Relaxed structures from a DFT study of Nb vacancy in Nb (Im-3m)

They can include metastable forms and reference structures, such as a clean host or a free molecule. Learned potentials proposed many of the starting structures, and made any amorphous part.

A periodic cell (Nb215), relaxed in r2SCAN:
215
Lattice="-9.9131 9.9131 9.9131 9.9131 -9.9131 9.9131 9.9131 9.9131 -9.9131" pbc="T T T"
Nb 8.334 8.334 -8.334
Nb 6.614 6.614 -6.614
Nb 9.913 6.631 -6.631
Nb 6.631 9.913 -6.631
Nb 4.957 4.957 -4.957
Nb 8.263 4.961 -4.961
Nb 11.564 4.961 -4.961
Nb 4.961 8.263 -4.961
Nb 8.253 8.253 -4.981
Nb 4.961 11.564 -4.961
Nb 3.299 3.299 -3.299
Nb 6.602 3.303 -3.303
Nb 9.913 3.301 -3.301
Nb 13.224 3.303 -3.303
Nb 3.303 6.602 -3.303
Nb 6.61 6.61 -3.311
Nb 9.913 6.614 -3.315
Nb 3.301 9.913 -3.301
Nb 6.614 9.913 -3.315
Nb 3.303 13.224 -3.303
Nb 4.932 1.66 -1.66
Nb 8.261 1.653 -1.653
Nb 11.566 1.653 -1.653
Nb 14.894 1.66 -1.66
Nb 1.66 4.932 -1.66
Nb 4.952 4.952 -1.651
Nb 8.258 4.957 -1.655
Nb 11.568 4.957 -1.655
Nb 1.653 8.261 -1.653
Nb 4.957 8.258 -1.655
Nb 8.26 8.26 -1.652
Nb 1.653 11.566 -1.653
Nb 4.957 11.568 -1.655
Nb 1.66 14.894 -1.66
Nb 1.579 1.579 -1.579
Nb 3.362 0 0
Nb 6.613 0 0
Nb 9.913 0 0
Nb 13.214 0 0
Nb 16.465 0 0
Nb 3.282 3.282 0
Nb 6.599 3.299 0
Nb 9.913 3.308 0
Nb 13.228 3.299 0
Nb 0 3.362 0
Nb 0 6.613 0
Nb 3.299 6.599 0
Nb 6.613 6.613 0
Nb 9.913 6.605 0
Nb 0 9.913 0
Nb 3.308 9.913 0
Nb 6.605 9.913 0
Nb 0 13.214 0
Nb 3.299 13.228 0
Nb 0 16.465 0
Nb 1.579 -1.579 1.579
Nb -1.579 1.579 1.579
Nb 1.579 1.579 1.579
Nb 4.932 -1.66 1.66
Nb 8.261 -1.653 1.653
Nb 11.566 -1.653 1.653
Nb 14.894 -1.66 1.66
Nb 4.932 1.66 1.66
Nb 8.261 1.653 1.653
Nb 11.566 1.653 1.653
Nb 14.894 1.66 1.66
Nb -1.66 4.932 1.66
Nb 1.66 4.932 1.66
Nb 4.952 4.952 1.651
Nb 8.258 4.957 1.655
Nb 11.568 4.957 1.655
Nb -1.653 8.261 1.653
Nb 1.653 8.261 1.653
Nb 4.957 8.258 1.655
Nb 8.26 8.26 1.652
Nb -1.653 11.566 1.653
Nb 1.653 11.566 1.653
Nb 4.957 11.568 1.655
Nb -1.66 14.894 1.66
Nb 1.66 14.894 1.66
Nb 3.299 -3.299 3.299
Nb 6.602 -3.303 3.303
Nb 9.913 -3.301 3.301
Nb 13.224 -3.303 3.303
Nb 3.282 0 3.282
Nb 6.599 0 3.299
Nb 9.913 0 3.308
Nb 13.228 0 3.299
Nb -3.299 3.299 3.299
Nb 0 3.282 3.282
Nb 3.299 3.299 3.299
Nb 6.602 3.303 3.303
Nb 9.913 3.301 3.301
Nb 13.224 3.303 3.303
Nb -3.303 6.602 3.303
Nb 0 6.599 3.299
Nb 3.303 6.602 3.303
Nb 6.61 6.61 3.311
Nb 9.913 6.614 3.315
Nb -3.301 9.913 3.301
Nb 0 9.913 3.308
Nb 3.301 9.913 3.301
Nb 6.614 9.913 3.315
Nb -3.303 13.224 3.303
Nb 0 13.228 3.299
Nb 3.303 13.224 3.303
Nb 0 0 3.362
Nb 1.66 -1.66 4.932
Nb -1.66 1.66 4.932
Nb 1.66 1.66 4.932
Nb 4.957 -4.957 4.957
Nb 8.263 -4.961 4.961
Nb 11.564 -4.961 4.961
Nb 4.952 -1.651 4.952
Nb 8.258 -1.655 4.957
Nb 11.568 -1.655 4.957
Nb 4.952 1.651 4.952
Nb 8.258 1.655 4.957
Nb 11.568 1.655 4.957
Nb -4.957 4.957 4.957
Nb -1.651 4.952 4.952
Nb 1.651 4.952 4.952
Nb 4.957 4.957 4.957
Nb 8.263 4.961 4.961
Nb 11.564 4.961 4.961
Nb -4.961 8.263 4.961
Nb -1.655 8.258 4.957
Nb 1.655 8.258 4.957
Nb 4.961 8.263 4.961
Nb 8.253 8.253 4.981
Nb -4.961 11.564 4.961
Nb -1.655 11.568 4.957
Nb 1.655 11.568 4.957
Nb 4.961 11.564 4.961
Nb 6.614 -6.614 6.614
Nb 9.913 -6.631 6.631
Nb 3.303 -3.303 6.602
Nb 6.61 -3.311 6.61
Nb 9.913 -3.315 6.614
Nb 0 0 6.613
Nb 3.299 0 6.599
Nb 6.613 0 6.613
Nb 9.913 0 6.605
Nb -3.303 3.303 6.602
Nb 0 3.299 6.599
Nb 3.303 3.303 6.602
Nb 6.61 3.311 6.61
Nb 9.913 3.315 6.614
Nb -6.614 6.614 6.614
Nb -3.311 6.61 6.61
Nb 0 6.613 6.613
Nb 3.311 6.61 6.61
Nb 6.614 6.614 6.614
Nb 9.913 6.631 6.631
Nb -6.631 9.913 6.631
Nb -3.315 9.913 6.614
Nb 0 9.913 6.605
Nb 3.315 9.913 6.614
Nb 6.631 9.913 6.631
Nb 8.334 -8.334 8.334
Nb 4.961 -4.961 8.263
Nb 8.253 -4.981 8.253
Nb 1.653 -1.653 8.261
Nb 4.957 -1.655 8.258
Nb 8.26 -1.652 8.26
Nb -1.653 1.653 8.261
Nb 1.653 1.653 8.261
Nb 4.957 1.655 8.258
Nb 8.26 1.652 8.26
Nb -4.961 4.961 8.263
Nb -1.655 4.957 8.258
Nb 1.655 4.957 8.258
Nb 4.961 4.961 8.263
Nb 8.253 4.981 8.253
Nb -8.334 8.334 8.334
Nb -4.981 8.253 8.253
Nb -1.652 8.26 8.26
Nb 1.652 8.26 8.26
Nb 4.981 8.253 8.253
Nb 8.334 8.334 8.334
Nb 6.631 -6.631 9.913
Nb 3.301 -3.301 9.913
Nb 6.614 -3.315 9.913
Nb 0 0 9.913
Nb 3.308 0 9.913
Nb 6.605 0 9.913
Nb -3.301 3.301 9.913
Nb 0 3.308 9.913
Nb 3.301 3.301 9.913
Nb 6.614 3.315 9.913
Nb -6.631 6.631 9.913
Nb -3.315 6.614 9.913
Nb 0 6.605 9.913
Nb 3.315 6.614 9.913
Nb 6.631 6.631 9.913
Nb 4.961 -4.961 11.564
Nb 1.653 -1.653 11.566
Nb 4.957 -1.655 11.568
Nb -1.653 1.653 11.566
Nb 1.653 1.653 11.566
Nb 4.957 1.655 11.568
Nb -4.961 4.961 11.564
Nb -1.655 4.957 11.568
Nb 1.655 4.957 11.568
Nb 4.961 4.961 11.564
Nb 3.303 -3.303 13.224
Nb 0 0 13.214
Nb 3.299 0 13.228
Nb -3.303 3.303 13.224
Nb 0 3.299 13.228
Nb 3.303 3.303 13.224
Nb 1.66 -1.66 14.894
Nb -1.66 1.66 14.894
Nb 1.66 1.66 14.894
Nb 0 0 16.465
